Relaxed structures: amorphous Sb29Ge23Se39Te9

A learned potential made each cell by melting and quenching, and DFT then relaxed it at 0 K.

A cell of the glass, with its volume free (Ge22Sb28Se38Te9), relaxed in r2SCAN+rVV10:
97
Lattice="14.3397 0 0 0 14.3397 0 0 0 14.3397" pbc="T T T"
Se 8.101 6.662 0.029
Ge 5.112 3.929 0.168
Ge 7.674 10.127 0.158
Se 7.156 12.409 0.338
Sb 14.001 3.891 0.489
Sb 11.313 4.961 0.515
Ge 9.392 13.165 0.482
Se 8.798 1.107 1.03
Ge 4.778 8.463 1.037
Te 4.058 5.94 1.735
Se 2.998 9.982 1.713
Te 12.21 1.441 1.805
Ge 12.647 13.169 1.789
Ge 5.384 1.901 1.871
Se 13.27 8.819 1.858
Se 2.874 2.166 2.143
Se 6.733 9.229 2.164
Sb 0.997 7.365 2.621
Te 10.408 12.117 2.803
Ge 11.713 6.12 2.882
Se 0.206 12.876 3.156
Sb 8.507 6.001 3.629
Se 10.321 7.905 3.606
Se 6.3 3.241 3.689
Sb 14.252 1.057 3.828
Se 10.441 4.251 3.885
Se 6.901 12.967 3.928
Se 13.796 5.731 3.959
Ge 5.309 5.483 4.09
Ge 3.24 10.236 4.085
Sb 9.145 0.004 4.327
Sb 4.848 0.087 4.436
Se 5.001 8.928 5.001
Se 1.201 9.325 5.043
Se 3.117 12.439 4.968
Te 2.82 5.135 5.16
Se 12.219 0.603 5.472
Se 8.364 10.549 5.805
Sb 0.084 3.43 6.432
Te 7.929 6.21 6.397
Ge 9.117 12.759 6.516
Se 2.073 1.737 6.635
Se 8.308 1.915 6.623
Sb 5.877 10.838 6.598
Ge 13.419 13.156 6.724
Sb 5.87 2.845 7.083
Sb 11.763 8.289 7.208
Ge 1.962 8.41 7.173
Se 11.316 11.835 7.163
Sb 5.135 0.077 7.323
Sb 3.936 6.554 7.306
Sb 10.555 5.653 7.366
Sb 12.257 2.369 8.049
Ge 14.21 7.472 8.099
Se 2.712 10.511 8.102
Ge 7.88 14.306 8.17
Sb 8.714 8.879 8.412
Sb 2.21 14.161 8.397
Ge 0.403 5.096 8.515
Se 6.15 9.172 8.63
Te 13.632 0.164 9.199
Te 2.827 5.069 9.482
Ge 9.005 3.212 9.749
Sb 6.407 5.848 9.838
Sb 6.316 2.977 9.931
Sb 9.297 6.281 9.925
Se 8.851 11.02 9.991
Sb 11.321 11.734 9.993
Sb 9.973 0.646 10.116
Te 12.714 4.453 10.06
Sb 11.761 8.818 10.173
Se 14.325 8.399 10.316
Se 3.058 1.169 10.466
Ge 3.138 10.549 10.485
Se 4.98 12.077 10.589
Se 3.21 8.409 11.513
Se 1.505 11.979 11.516
Ge 3.369 13.481 11.668
Se 8.151 13.952 11.697
Sb 14.059 2.421 12.255
Te 9.029 3.555 12.446
Se 6.765 9.519 12.365
Ge 9.343 8.043 12.623
Sb 11.38 1.306 12.658
Sb 6.643 5.356 12.733
Se 3.363 3.364 12.937
Ge 5.114 7.866 12.936
Ge 11.03 12.883 12.86
Se 11.758 6.724 12.974
Sb 7.259 1.48 13.262
Se 0.693 0.428 13.699
Sb 13.711 8.324 13.699
Se 4.227 13.953 13.839
Se 12.955 12.031 14.106
Ge 2.718 1.446 14.239
Se 0.959 6.299 14.287
Se 9.987 9.776 14.316

A cell of the glass, with its volume free (Ge24Sb30Se40Te9), relaxed in r2SCAN+rVV10:
103
Lattice="14.5386 0 0 0 14.5386 0 0 0 14.5386" pbc="T T T"
Ge 3.649 13.596 0.105
Ge 6.081 13.184 0.233
Ge 9.474 5.192 0.38
Sb 5.345 7.455 0.458
Se 7.405 9.289 0.512
Se 12.814 12.106 0.513
Se 14.435 0.898 0.685
Te 0.291 4.789 0.889
Se 8.684 1.614 1.088
Se 9.287 12.387 1.063
Ge 10.489 14.506 1.209
Ge 0.279 13.094 1.347
Ge 1.86 2.242 1.646
Se 11.204 4.4 1.798
Sb 12.87 7.582 1.867
Se 7.75 5.225 1.968
Se 10.698 9.078 2.038
Sb 6.223 0.723 2.055
Sb 6.269 11.058 2.063
Se 3.267 0.157 2.194
Se 0.072 9.512 2.192
Te 3.931 9.384 2.256
Ge 9.187 3.399 3.016
Se 11.561 0.061 3.347
Te 3.594 5.442 3.259
Sb 9.432 7.904 4.02
Sb 0.372 13.146 4.029
Ge 5.756 3.655 4.067
Sb 10.909 12.161 4.086
Sb 7.824 13.899 4.122
Sb 13.449 10.715 4.188
Ge 4.915 7.688 4.328
Se 7.584 9.737 4.521
Se 2.6 11.887 4.563
Se 13.259 2.693 4.844
Se 0.152 6.223 4.775
Sb 1.24 2.209 5.184
Ge 2.085 4.789 5.351
Se 6.991 5.404 5.386
Se 8.359 1.469 5.578
Sb 3.687 14.062 5.59
Se 10.86 5.397 5.673
Sb 2.569 8.348 5.779
Ge 13.127 4.808 5.883
Se 10.75 9.08 5.997
Se 4.513 2.771 6.133
Sb 6.17 12.784 6.235
Se 11.995 13.091 6.288
Sb 8.572 10.151 7.026
Sb 14.253 9.61 7.117
Sb 6.291 4.111 7.479
Te 3.87 10.171 7.502
Sb 2.417 6.159 7.649
Sb 7.277 0.488 7.753
Ge 11.193 6.716 7.809
Se 7.212 8.065 7.845
Se 11.264 2.081 7.891
Sb 0.712 1.483 8.052
Ge 1.5 11.367 8.115
Ge 12.516 11.546 8.075
Sb 2.574 13.826 8.275
Te 13.525 5.16 8.453
Se 9.138 13.337 8.53
Se 4.812 5.959 8.626
Ge 10.915 0.173 9.278
Te 2.928 2.717 9.294
Se 10.677 10.56 9.299
Te 9.196 5.337 9.367
Se 12.924 13.418 9.631
Sb 0.137 8.52 9.779
Sb 11.302 3.466 10.065
Ge 6.486 8.497 10.131
Sb 3.935 9.313 10.299
Se 0.786 10.999 10.441
Sb 11.813 8.444 10.453
Te 6.389 12.882 10.625
Se 8.281 9.519 11.24
Se 10.251 1.26 11.274
Sb 3.758 12.004 11.278
Te 14.041 2.36 11.58
Ge 4.937 4.318 11.641
Se 2.652 5.68 11.588
Ge 1.986 3.31 11.702
Ge 8.71 5.85 11.969
Se 13.314 6.126 12.122
Sb 6.223 6.665 12.104
Se 12.364 9.794 12.627
Se 3.261 0.459 12.742
Sb 7.328 0.004 12.757
Ge 14.359 14.434 12.841
Ge 6.992 10.851 12.939
Se 4.578 10.02 12.977
Sb 9.541 12.589 12.99
Se 8.973 3.742 13.071
Se 9.871 7.167 13.638
Se 1.258 8.641 13.551
Sb 12.804 4.061 13.704
Ge 13.472 7.953 13.717
Ge 11.865 13.972 13.696
Ge 2.943 2.535 13.893
Se 4.924 3.835 14.111
Sb 2.584 6.52 14.126
Se 1.918 11.97 14.532

A cell of the glass, with its volume free (Ge22Sb28Se38Te9), relaxed in r2SCAN+rVV10:
97
Lattice="14.2553 0 0 0 14.2553 0 0 0 14.2553" pbc="T T T"
Se 10.136 7.54 0.389
Se 11 0.851 0.623
Sb 1.796 5.364 0.569
Se 4.958 3.675 0.662
Se 2.493 10.443 0.699
Ge 8.931 1.992 1.09
Se 13.515 12.384 1.112
Ge 0.169 10.151 1.209
Ge 9.8 9.74 1.288
Sb 7.181 14.247 1.294
Ge 0.514 1.781 1.379
Se 7.408 9.756 1.376
Se 13.734 6.343 1.541
Ge 1.239 13.632 1.622
Ge 12.423 2.214 2.017
Sb 3.537 7.186 1.971
Sb 5.947 5.593 2.164
Sb 11.302 4.642 2.442
Ge 4.177 2.624 2.672
Sb 4.548 0.004 2.83
Se 9.094 3.183 3.189
Te 1.633 3.268 3.203
Sb 13.884 8.872 3.53
Se 10.693 9.738 3.489
Te 8.538 13.408 3.607
Se 4.863 10.544 3.737
Sb 11.626 12.255 3.913
Ge 7.373 10.379 3.983
Se 12.386 1.205 4.156
Se 5.409 4.03 4.217
Te 1.957 13.996 4.229
Sb 2.435 8.217 4.442
Se 14.13 11.324 4.482
Ge 9.876 1.378 4.947
Sb 12.539 4.479 5.1
Te 7.731 7.709 5.098
Ge 6.41 13.986 5.324
Se 1.706 5.872 5.452
Se 12.332 7.081 5.712
Sb 5.194 6.85 5.987
Ge 4.628 10.964 6.092
Sb 3.403 2.387 6.343
Se 10.802 12.428 6.344
Te 10.022 4.278 6.378
Ge 2.48 12.422 6.433
Se 7.339 1.713 6.602
Se 6.726 11.938 6.715
Ge 0.138 6.895 6.91
Sb 12.899 10.296 7.234
Te 0.743 2.569 7.261
Se 3.908 0.008 7.431
Ge 0.019 12.666 7.362
Se 6.533 5.097 7.517
Se 4.585 8.982 7.519
Sb 8.62 9.352 7.48
Se 0.993 8.965 7.583
Sb 11.372 1.279 7.761
Ge 4.631 3.855 8.336
Ge 8.701 1.138 8.457
Se 13.872 5.564 8.813
Sb 10.495 7.571 8.844
Sb 11.059 4.003 9.004
Se 3.343 5.609 9.342
Sb 6.809 8.024 9.349
Se 1.065 12.541 9.709
Ge 1.274 2.025 9.752
Se 11.749 13.955 9.818
Se 8.652 3.155 9.937
Te 9.38 11.477 9.926
Se 5.401 2.352 10.041
Sb 12.076 9.665 9.952
Ge 7.809 13.564 9.976
Sb 3.521 0.488 10.213
Ge 14.02 0.181 10.348
Sb 14.064 7.625 10.469
Se 5.732 12.412 10.487
Se 8.924 7.512 10.934
Te 3.659 10.093 11.082
Sb 7.153 10.203 11.23
Se 0.698 3.652 11.454
Sb 3.898 5.017 11.813
Se 12.421 6.128 11.998
Sb 10.047 2.014 12.055
Se 8.154 0.239 12.212
Sb 1.736 11.518 12.53
Sb 2.236 7.225 12.646
Se 13.88 0.167 12.712
Te 6.179 6.534 12.693
Se 3.375 1.405 12.982
Ge 1.044 2.035 13.2
Se 13.377 9.481 13.402
Sb 4.522 8.658 13.647
Se 8.833 3.697 13.689
Ge 7.77 11.873 13.921
Ge 12.427 7.4 13.979
Se 10.218 11.617 14.208
Sb 3.442 13.263 14.252

A cell of the glass, with its volume free (Ge24Sb30Se40Te9), relaxed in r2SCAN+rVV10:
103
Lattice="14.6393 0 0 0 14.6393 0 0 0 14.6393" pbc="T T T"
Ge 1.779 13.592 0.011
Sb 12.633 2.087 0.104
Sb 12.034 6.75 0.083
Ge 4.626 11.154 0.142
Se 1.834 2.87 0.318
Se 2.285 8.369 0.333
Ge 7.504 5.693 0.648
Sb 5.449 4.007 0.903
Sb 7.31 1.812 1.038
Se 14.084 5.562 1.095
Se 6.982 8.043 1.096
Ge 4.991 0.383 1.41
Ge 2.502 0.865 1.354
Se 2.463 11.801 1.466
Te 7.61 12.017 1.522
Se 13.582 9.248 1.576
Ge 9.516 4.813 1.772
Sb 9.201 9.629 1.813
Ge 0.659 7.545 2.16
Se 10.586 6.91 2.377
Se 10.993 12.095 2.82
Te 3.895 6.383 3.147
Ge 8.645 2.909 3.153
Sb 13.38 13.115 3.262
Se 10.807 1.841 3.362
Se 1.564 0.429 3.462
Se 4.798 9.801 3.47
Se 5.081 13.925 3.544
Ge 6.215 7.789 3.602
Sb 4.94 3.827 3.73
Ge 2.786 12.945 3.85
Sb 12.557 9.306 3.965
Sb 6.656 11.563 4.103
Ge 12.288 4.669 4.25
Se 8.723 9.645 4.39
Sb 0.193 10.945 4.63
Se 14.204 3.127 4.755
Te 13.899 6.938 4.936
Sb 7.411 4.215 5.163
Ge 10.469 11.564 5.194
Te 8.731 13.675 5.703
Sb 10.735 1.004 5.834
Sb 2.445 5.715 5.835
Sb 2.466 8.654 5.913
Te 13.078 13.994 5.911
Se 6.578 2.015 6.31
Se 2.694 2.368 6.432
Se 11.55 4.475 6.754
Ge 9.574 6.285 6.816
Ge 13.832 3.557 7.026
Se 10.873 8.426 6.956
Se 4.664 9.355 7.177
Se 2.408 13.878 7.224
Sb 4.96 5.759 7.313
Sb 13.877 11.152 7.367
Ge 4.729 3.015 7.511
Ge 13.428 7.098 7.649
Se 0.689 8.848 7.937
Te 0.772 5.217 8.25
Se 8.316 10.661 8.32
Se 13.754 1.65 8.414
Sb 6.397 14.375 8.478
Sb 1.794 1.274 8.701
Sb 1.629 11.985 8.817
Sb 9.687 2.304 8.95
Se 8.381 5.956 8.981
Ge 10.096 9.228 9.011
Sb 10.524 14.182 9.293
Se 4.883 1.693 9.515
Se 3.629 6.403 9.463
Sb 3.889 9.033 9.653
Se 5.324 12.444 10.005
Se 11.737 10.471 10.235
Ge 9.831 7.208 10.381
Ge 7.1 10.912 10.366
Sb 8.204 0.483 10.611
Se 0.62 13.614 10.593
Te 12 5.796 10.779
Se 6.185 8.819 10.919
Ge 10.996 3.36 11.068
Se 2.421 3.902 11.345
Sb 5.067 4.549 11.522
Te 0.75 7.889 11.524
Sb 12.11 14.343 11.711
Sb 13.356 2.291 11.911
Se 8.423 11.816 12.148
Ge 10.283 10.304 12.153
Sb 2.989 13.688 12.294
Se 9.265 8.163 12.514
Se 3.238 10.897 12.495
Sb 13.658 11.759 12.636
Ge 2.808 1.981 12.823
Se 5.244 2.279 12.937
Se 7.763 5.477 12.859
Sb 9.116 3.147 13.03
Se 4.506 6.472 13.18
Ge 1.154 9.831 13.313
Sb 1.944 6.109 13.402
Te 10.504 0.3 13.968
Se 11.545 10.951 14.025
Se 5.247 13.552 14.075
Ge 11.005 4.204 14.581
Se 14.052 13.443 14.581

A cell of the glass, with its volume free (Ge22Sb28Se38Te9), relaxed in r2SCAN+rVV10:
97
Lattice="14.2252 0 0 0 14.2252 0 0 0 14.2252" pbc="T T T"
Se 0.112 11.458 0.207
Se 10.741 13.196 0.313
Se 10.038 3.541 0.354
Se 13.47 5.423 0.457
Sb 8.968 10.022 0.526
Ge 6.379 2.797 0.716
Ge 7.577 0.585 0.783
Te 11.762 9.242 0.836
Sb 1.984 13.223 0.787
Sb 11.046 6.144 1.139
Sb 4.896 10.544 1.278
Ge 12.672 12.584 1.531
Ge 3.109 8.515 1.568
Se 13.797 0.529 1.726
Se 8.231 7.748 1.686
Se 5.702 13.683 1.747
Se 4.37 6.499 1.829
Sb 9.629 0.086 2.504
Sb 0.726 8.353 2.799
Sb 11.277 2.468 2.957
Se 5.929 3.167 3.036
Sb 4.226 1.16 3.126
Te 8.284 11.202 3.071
Se 2.563 12.185 3.118
Se 9.282 3.915 3.811
Ge 12.479 11.65 3.808
Se 1.548 4.414 3.988
Ge 0.672 10.842 3.986
Sb 8.683 8.624 4.133
Te 11.703 9.188 4.238
Sb 4.599 6.291 4.367
Ge 1.952 6.736 4.57
Se 12.303 5.776 4.754
Se 5.58 8.689 4.882
Se 7.702 0.598 5.098
Te 1.827 0.834 5.445
Ge 11.098 13.04 5.408
Sb 12.048 1.31 5.596
Ge 10.467 4.503 5.827
Sb 4.981 0.643 5.906
Sb 8.433 12.524 6.037
Sb 2.158 3.455 6.341
Se 1.139 10.831 6.281
Se 4.902 12.263 6.26
Se 8.466 5.995 6.49
Ge 13.476 5.806 6.8
Se 1.185 7.161 6.811
Ge 0.212 13.069 6.96
Ge 11.73 9.675 7.18
Sb 9.734 1.881 7.254
Sb 7.323 3.763 7.391
Se 14.035 3.587 7.492
Sb 5.835 8.428 7.545
Se 9.299 9.577 7.503
Se 11.892 12.166 7.545
Se 4.81 6.001 7.55
Se 3.519 9.432 8.235
Ge 4.038 11.789 8.492
Ge 9.246 7.39 8.645
Sb 9.136 13.589 8.668
Te 12.013 6.667 8.855
Ge 1.865 13.104 8.992
Sb 13.598 9.015 9.247
Te 6.655 0.721 9.345
Se 3.005 0.976 9.422
Sb 10.893 3.298 9.477
Te 13.285 0.7 9.627
Ge 4.389 6.013 9.898
Sb 8.313 4.587 9.961
Se 5.874 11.464 10.175
Sb 1.11 2.484 10.433
Se 2.133 6.542 10.387
Se 4.695 3.754 10.539
Se 6.055 7.39 10.841
Se 1.29 12.106 11.131
Sb 10.201 1.211 11.32
Te 11.299 11.843 11.257
Sb 7.578 2.334 11.551
Sb 4.458 9.44 11.629
Ge 5.387 13.528 11.625
Se 9.712 8.445 11.683
Ge 13.47 13.275 11.734
Se 13.778 8.49 11.758
Sb 12.834 5.058 12.159
Ge 11.751 9.533 12.414
Sb 10.033 5.986 12.646
Ge 4.509 4.36 12.882
Sb 2.082 5.716 12.872
Te 7.782 13.191 12.917
Se 1.26 1.903 12.986
Ge 11.608 2.755 12.966
Ge 13.332 0.966 13.539
Se 2.45 8.205 13.491
Se 3.639 11.649 13.527
Se 6.135 9.183 13.617
Se 6.706 4.878 13.744
Se 4.293 2.213 13.917

A cell of the glass, with its volume free (Ge24Sb30Se40Te9), relaxed in r2SCAN+rVV10:
103
Lattice="14.5382 0 0 0 14.5382 0 0 0 14.5382" pbc="T T T"
Se 7.27 3.814 0.302
Se 9.39 10.926 0.342
Sb 11.42 12.625 0.272
Te 7.416 7.767 0.725
Ge 10.833 9.018 1.009
Se 1.183 3.186 1.129
Se 0.17 7.719 1.078
Sb 6.108 1.673 1.23
Sb 12.577 5.555 1.661
Sb 5.582 5.657 1.667
Se 2.483 13.602 1.675
Se 10.092 14.175 1.995
Se 13.502 0.291 2.146
Se 11.107 3.389 2.205
Ge 9.67 7.061 2.201
Te 4.08 8.501 2.226
Se 12.523 10.05 2.313
Se 6.765 12.401 2.45
Se 4.256 2.956 2.553
Ge 9.149 11.788 2.891
Ge 14.533 4.268 3.018
Se 7.813 1.597 3.224
Sb 1.496 8.241 3.277
Ge 0.877 14.152 3.355
Ge 11.818 14.205 3.8
Te 7.076 5.355 4.067
Te 1.97 5.588 4.116
Se 9.35 8.71 4.054
Ge 7.083 14.037 4.116
Se 13.019 7.196 4.44
Ge 11.674 9.314 4.532
Ge 5.712 2.956 4.66
Te 0.297 12.048 4.871
Ge 12.114 11.925 5.036
Sb 1.783 1.433 5.092
Ge 14.103 2.935 5.097
Se 11.939 1.768 5.297
Te 6.342 10.099 5.333
Sb 3.585 10.897 5.283
Se 5.164 14.128 5.476
Ge 5.021 6.402 5.648
Se 8.803 13.371 5.617
Se 10.174 5.339 5.967
Se 4.142 4.147 6.471
Ge 12.427 6.166 6.481
Se 2.66 8.788 6.47
Ge 6.619 12.525 6.859
Se 7.733 2.636 7.072
Sb 0.802 14.212 7.105
Sb 14.414 4.59 7.28
Ge 9.233 7.404 7.344
Sb 12.636 0.604 7.727
Se 6.585 6.802 7.657
Se 3.716 11.92 7.711
Sb 11.777 12.325 7.686
Ge 6.178 9.194 7.827
Ge 5.306 2.367 7.9
Ge 9.844 3.841 8.013
Se 12.054 7.95 8.039
Sb 8.987 0.7 8.518
Ge 3.766 9.61 8.542
Se 8.19 10.265 8.699
Sb 14.341 11.272 8.737
Te 1.926 1.903 8.921
Sb 12.589 3.628 9.228
Sb 3.352 6.213 9.178
Sb 6.468 14.101 9.448
Se 9.224 5.861 9.484
Se 1.024 7.2 9.743
Se 5.756 3.676 9.957
Ge 1.747 9.488 10.167
Sb 11.656 6.549 10.296
Sb 3.122 14.136 10.373
Se 13.319 0.082 10.626
Se 13.213 9.756 10.557
Se 10.205 12.751 10.586
Ge 0.615 13.035 10.642
Se 9.135 2.19 10.701
Sb 7.685 11.859 10.882
Sb 3.376 3.92 11.016
Sb 14.501 2.43 11.075
Se 4.469 11.627 11.104
Ge 4.273 7.166 11.517
Se 6.261 8.551 11.568
Sb 6.832 1.424 11.735
Sb 9.966 8.704 11.687
Ge 12.399 11.056 12.442
Se 0.476 5.436 12.666
Sb 10.29 14.332 12.69
Sb 8.308 6.559 12.774
Sb 2.542 8.754 12.778
Te 3.465 0.81 12.904
Se 4.704 5.264 12.92
Te 0.579 12.033 13.068
Sb 5.015 10.218 13.198
Se 12.664 2.336 13.385
Se 10.616 5.38 13.408
Se 12.048 8.651 13.423
Se 7.853 14.027 13.43
Sb 1.061 0.14 14.329
Sb 10.143 3.02 14.399
Ge 13.922 4.12 14.354
Sb 2.176 6.411 14.515
